Relaxed structures from a DFT study of CH3 adsorbed on Mo(110) precovered with 10.7 F per nm²

They can include metastable forms and reference structures, such as a clean host or a free molecule. Learned potentials proposed many of the starting structures, and made any amorphous part.

A slab (CF12H3Mo64), relaxed in rev-vdW-DF2 with the first 32 atoms held:
80
Lattice="10.9074 0 0 -3.6358 10.2836 0 0 0 22.5" pbc="T T F"
Mo 0 0 6
Mo 2.727 0 6
Mo 5.454 0 6
Mo 8.181 0 6
Mo -0.909 2.571 6
Mo 1.818 2.571 6
Mo 4.545 2.571 6
Mo 7.272 2.571 6
Mo -1.818 5.142 6
Mo 0.909 5.142 6
Mo 3.636 5.142 6
Mo 6.363 5.142 6
Mo -2.727 7.713 6
Mo 0 7.713 6
Mo 2.727 7.713 6
Mo 5.454 7.713 6
Mo 0.909 1.285 8.226
Mo 3.636 1.285 8.226
Mo 6.363 1.285 8.226
Mo 9.089 1.285 8.226
Mo 0 3.856 8.226
Mo 2.727 3.856 8.226
Mo 5.454 3.856 8.226
Mo 8.181 3.856 8.226
Mo -0.909 6.427 8.226
Mo 1.818 6.427 8.226
Mo 4.545 6.427 8.226
Mo 7.272 6.427 8.226
Mo -1.818 8.998 8.226
Mo 0.909 8.998 8.226
Mo 3.636 8.998 8.226
Mo 6.363 8.998 8.226
Mo -1.795 5.136 10.412
Mo 3.625 5.148 10.415
Mo -3.61 10.267 10.423
Mo 1.827 10.268 10.423
Mo 7.298 2.55 10.468
Mo 1.814 2.569 10.503
Mo 4.541 2.563 10.469
Mo 10 2.557 10.462
Mo 0.911 5.124 10.481
Mo 6.36 5.15 10.462
Mo -2.724 7.706 10.485
Mo -0.006 7.715 10.486
Mo 2.742 7.723 10.487
Mo 5.45 7.718 10.512
Mo -0.892 10.276 10.493
Mo 4.569 10.281 10.47
Mo 5.39 3.882 12.497
Mo 1.913 6.359 12.505
Mo 0.921 1.276 12.61
Mo 6.391 1.266 12.61
Mo 8.193 3.852 12.603
Mo 7.416 6.23 12.631
Mo 9.311 1.133 12.656
Mo 3.88 1.186 12.672
Mo -0.016 3.94 12.674
Mo -0.948 6.399 12.711
Mo -1.857 8.912 12.699
Mo 0.953 9.039 12.721
Mo 3.548 8.989 12.669
Mo 6.408 9.054 12.685
Mo 2.821 3.918 12.751
Mo 4.579 6.307 12.76
F 6.643 3.028 13.996
F 2.181 0.42 14.058
F 7.712 0.559 14.102
F 1.222 2.927 14.055
F 9.339 2.853 14.076
F -0.497 8.089 14.12
F 4.933 8.212 14.053
F 3.798 2.676 14.219
F -0.281 5.268 14.335
F 6.133 6.035 14.274
F 7.652 8.694 14.305
F 2.227 8.776 14.348
C 2.892 5.668 14.492
H 2.037 6.3 14.828
H 2.755 4.702 15.017
H 3.786 6.119 14.973

A slab (CF12H3Mo64), relaxed in rev-vdW-DF2 with the first 32 atoms held:
80
Lattice="10.9074 0 0 -3.6358 10.2836 0 0 0 22.5" pbc="T T F"
Mo 0 0 6
Mo 2.727 0 6
Mo 5.454 0 6
Mo 8.181 0 6
Mo -0.909 2.571 6
Mo 1.818 2.571 6
Mo 4.545 2.571 6
Mo 7.272 2.571 6
Mo -1.818 5.142 6
Mo 0.909 5.142 6
Mo 3.636 5.142 6
Mo 6.363 5.142 6
Mo -2.727 7.713 6
Mo 0 7.713 6
Mo 2.727 7.713 6
Mo 5.454 7.713 6
Mo 0.909 1.285 8.226
Mo 3.636 1.285 8.226
Mo 6.363 1.285 8.226
Mo 9.089 1.285 8.226
Mo 0 3.856 8.226
Mo 2.727 3.856 8.226
Mo 5.454 3.856 8.226
Mo 8.181 3.856 8.226
Mo -0.909 6.427 8.226
Mo 1.818 6.427 8.226
Mo 4.545 6.427 8.226
Mo 7.272 6.427 8.226
Mo -1.818 8.998 8.226
Mo 0.909 8.998 8.226
Mo 3.636 8.998 8.226
Mo 6.363 8.998 8.226
Mo 4.55 2.568 10.439
Mo 9.98 2.574 10.404
Mo 0.942 5.136 10.438
Mo 0.002 7.682 10.437
Mo 5.46 7.699 10.418
Mo 8.174 0 10.497
Mo 1.853 2.546 10.468
Mo 7.289 2.547 10.509
Mo -1.808 5.146 10.453
Mo 3.657 5.15 10.465
Mo 6.389 5.138 10.466
Mo -2.726 7.717 10.48
Mo 2.726 7.717 10.47
Mo -0.893 10.262 10.48
Mo 1.794 10.254 10.487
Mo 7.254 10.274 10.48
Mo 0.81 1.367 12.534
Mo 6.262 1.357 12.624
Mo 5.541 3.812 12.623
Mo 0.145 3.865 12.558
Mo 8.347 3.867 12.649
Mo -0.839 6.385 12.627
Mo 4.588 6.427 12.607
Mo -1.702 8.866 12.627
Mo 3.785 8.87 12.627
Mo 3.714 1.302 12.745
Mo 2.85 3.797 12.661
Mo 1.733 6.36 12.69
Mo 7.257 6.423 12.657
Mo 0.844 8.961 12.677
Mo 6.295 9.016 12.686
Mo 9.262 1.363 12.772
F 7.251 0.178 14.043
F 1.857 0.297 14.005
F 3.146 5.545 14.081
F 5.765 5.544 14.114
F 8.391 5.474 14.138
F 2.17 8.068 14.078
F 7.579 8.098 14.108
F 4.397 0.006 14.286
F 9.819 0.03 14.322
F 3.228 2.61 14.335
F 8.727 2.644 14.323
F 6.069 2.695 14.291
C 0.284 5.45 14.426
H 0.179 4.341 14.653
H 1.194 5.747 14.973
H -0.544 5.917 14.995

A slab (CF12H3Mo64), relaxed in rev-vdW-DF2 with the first 32 atoms held:
80
Lattice="10.9074 0 0 -3.6358 10.2836 0 0 0 22.5" pbc="T T F"
Mo 0 0 6
Mo 2.727 0 6
Mo 5.454 0 6
Mo 8.181 0 6
Mo -0.909 2.571 6
Mo 1.818 2.571 6
Mo 4.545 2.571 6
Mo 7.272 2.571 6
Mo -1.818 5.142 6
Mo 0.909 5.142 6
Mo 3.636 5.142 6
Mo 6.363 5.142 6
Mo -2.727 7.713 6
Mo 0 7.713 6
Mo 2.727 7.713 6
Mo 5.454 7.713 6
Mo 0.909 1.285 8.226
Mo 3.636 1.285 8.226
Mo 6.363 1.285 8.226
Mo 9.089 1.285 8.226
Mo 0 3.856 8.226
Mo 2.727 3.856 8.226
Mo 5.454 3.856 8.226
Mo 8.181 3.856 8.226
Mo -0.909 6.427 8.226
Mo 1.818 6.427 8.226
Mo 4.545 6.427 8.226
Mo 7.272 6.427 8.226
Mo -1.818 8.998 8.226
Mo 0.909 8.998 8.226
Mo 3.636 8.998 8.226
Mo 6.363 8.998 8.226
Mo 1.8 2.551 10.429
Mo 7.262 2.552 10.449
Mo 0.904 5.136 10.435
Mo 6.367 5.143 10.443
Mo -2.703 7.695 10.446
Mo 0.013 7.701 10.44
Mo -0.909 10.254 10.415
Mo 4.543 10.265 10.433
Mo -0.9 2.565 10.517
Mo 4.558 2.556 10.505
Mo -1.783 5.115 10.523
Mo 3.673 5.122 10.507
Mo 2.745 7.699 10.507
Mo 5.449 7.727 10.457
Mo 1.813 10.282 10.479
Mo 7.261 10.279 10.463
Mo 7.259 6.52 12.526
Mo 1.079 1.242 12.627
Mo 3.567 1.282 12.612
Mo 2.693 3.926 12.595
Mo 8.157 3.865 12.594
Mo 1.816 6.459 12.6
Mo -1.839 8.995 12.575
Mo 3.668 9.012 12.623
Mo 6.552 1.223 12.694
Mo 8.972 1.256 12.692
Mo 4.735 6.329 12.73
Mo 0.846 8.932 12.673
Mo 6.507 9.01 12.662
Mo 0.222 3.838 12.788
Mo 5.643 3.838 12.771
Mo -0.732 6.461 12.768
F 4.79 0.345 14.046
F 8.347 5.544 14.029
F 3.744 2.867 14.06
F 9.275 2.898 14.069
F 2.924 5.506 14.097
F 2.207 8.1 14.08
F 4.83 8.073 14.113
F 9.817 0.142 14.237
F 0.821 2.403 14.315
F 6.289 2.512 14.32
F -0.052 5.174 14.366
F 5.466 5.182 14.362
C -0.803 8.218 14.464
H -1.706 8.826 14.763
H -0.956 7.25 14.985
H 0.045 8.693 14.988

A slab (CF12H3Mo64), relaxed in rev-vdW-DF2 with the first 32 atoms held:
80
Lattice="10.9074 0 0 -3.6358 10.2836 0 0 0 22.5" pbc="T T F"
Mo 0 0 6
Mo 2.727 0 6
Mo 5.454 0 6
Mo 8.181 0 6
Mo -0.909 2.571 6
Mo 1.818 2.571 6
Mo 4.545 2.571 6
Mo 7.272 2.571 6
Mo -1.818 5.142 6
Mo 0.909 5.142 6
Mo 3.636 5.142 6
Mo 6.363 5.142 6
Mo -2.727 7.713 6
Mo 0 7.713 6
Mo 2.727 7.713 6
Mo 5.454 7.713 6
Mo 0.909 1.285 8.226
Mo 3.636 1.285 8.226
Mo 6.363 1.285 8.226
Mo 9.089 1.285 8.226
Mo 0 3.856 8.226
Mo 2.727 3.856 8.226
Mo 5.454 3.856 8.226
Mo 8.181 3.856 8.226
Mo -0.909 6.427 8.226
Mo 1.818 6.427 8.226
Mo 4.545 6.427 8.226
Mo 7.272 6.427 8.226
Mo -1.818 8.998 8.226
Mo 0.909 8.998 8.226
Mo 3.636 8.998 8.226
Mo 6.363 8.998 8.226
Mo 1.841 2.56 10.43
Mo 7.297 2.551 10.426
Mo 0.912 5.138 10.433
Mo 0.007 7.699 10.432
Mo 5.447 7.733 10.427
Mo 0.002 0.009 10.515
Mo 2.731 0.009 10.465
Mo -0.903 2.561 10.461
Mo 4.561 2.568 10.465
Mo -1.812 5.137 10.465
Mo 3.64 5.147 10.487
Mo 6.389 5.132 10.471
Mo -2.718 7.729 10.461
Mo 2.726 7.71 10.468
Mo 1.83 10.258 10.499
Mo 4.566 10.259 10.539
Mo 6.33 1.302 12.618
Mo 5.66 3.687 12.647
Mo 0.18 3.835 12.582
Mo 2.756 3.856 12.591
Mo -0.841 6.362 12.63
Mo 4.571 6.404 12.592
Mo 7.176 6.426 12.559
Mo -1.71 8.864 12.603
Mo 3.578 1.197 12.705
Mo 0.93 1.367 12.695
Mo 9.143 1.419 12.699
Mo 8.229 3.794 12.663
Mo 1.732 6.415 12.673
Mo 3.764 8.823 12.71
Mo 0.852 9.009 12.655
Mo 6.417 8.857 12.772
F 7.6 0.448 14.027
F 8.394 5.565 14.035
F 4.924 0.405 14.131
F 10.411 0.491 14.083
F 4.054 3.067 14.06
F 5.748 5.451 14.077
F 3.135 5.57 14.056
F 2.106 8.146 14.138
F 2.205 1.12 14.322
F -2.934 8.575 14.27
F 8.893 2.794 14.355
C 0.248 5.447 14.436
F 5.067 8.469 14.366
H 0.167 4.342 14.685
H 1.17 5.767 14.95
H -0.571 5.911 15.018

A slab (F12Mo64), relaxed in rev-vdW-DF2 with the first 32 atoms held:
76
Lattice="10.9074 0 0 -3.6358 10.2836 0 0 0 22.5" pbc="T T F"
Mo 0 0 6
Mo 2.727 0 6
Mo 5.454 0 6
Mo 8.181 0 6
Mo -0.909 2.571 6
Mo 1.818 2.571 6
Mo 4.545 2.571 6
Mo 7.272 2.571 6
Mo -1.818 5.142 6
Mo 0.909 5.142 6
Mo 3.636 5.142 6
Mo 6.363 5.142 6
Mo -2.727 7.713 6
Mo 0 7.713 6
Mo 2.727 7.713 6
Mo 5.454 7.713 6
Mo 0.909 1.285 8.226
Mo 3.636 1.285 8.226
Mo 6.363 1.285 8.226
Mo 9.089 1.285 8.226
Mo 0 3.856 8.226
Mo 2.727 3.856 8.226
Mo 5.454 3.856 8.226
Mo 8.181 3.856 8.226
Mo -0.909 6.427 8.226
Mo 1.818 6.427 8.226
Mo 4.545 6.427 8.226
Mo 7.272 6.427 8.226
Mo -1.818 8.998 8.226
Mo 0.909 8.998 8.226
Mo 3.636 8.998 8.226
Mo 6.363 8.998 8.226
Mo -1.793 5.129 10.418
Mo 3.644 5.138 10.407
Mo 6.373 5.153 10.443
Mo -3.614 10.272 10.429
Mo 1.827 10.271 10.415
Mo 2.746 0.007 10.492
Mo -0.905 2.562 10.47
Mo 1.821 2.573 10.496
Mo 4.559 2.567 10.491
Mo 7.284 2.554 10.482
Mo 0.911 5.143 10.485
Mo -2.713 7.717 10.483
Mo 0.002 7.713 10.496
Mo 2.738 7.704 10.486
Mo 5.458 7.705 10.498
Mo 4.564 10.275 10.468
Mo 6.397 1.199 12.632
Mo 0.907 1.286 12.627
Mo 8.166 3.84 12.603
Mo 5.375 3.852 12.575
Mo 7.429 6.237 12.624
Mo 2.044 6.33 12.596
Mo 3.596 9.014 12.621
Mo 3.854 1.128 12.661
Mo 9.296 1.135 12.663
Mo 0.035 3.918 12.694
Mo 2.708 3.909 12.664
Mo 4.656 6.346 12.69
Mo -0.973 6.393 12.706
Mo -1.864 8.924 12.694
Mo 0.935 9 12.662
Mo 6.416 9.041 12.683
F 6.675 2.993 14.017
F 4.904 8.18 14.041
F 2.224 0.481 14.079
F 1.28 2.947 14.1
F 9.358 2.898 14.067
F 3.953 2.969 14.098
F 2.124 8.039 14.13
F -0.508 8.075 14.093
F 7.695 0.524 14.158
F 6.094 6.002 14.25
F -0.232 5.298 14.307
F 7.664 8.703 14.308
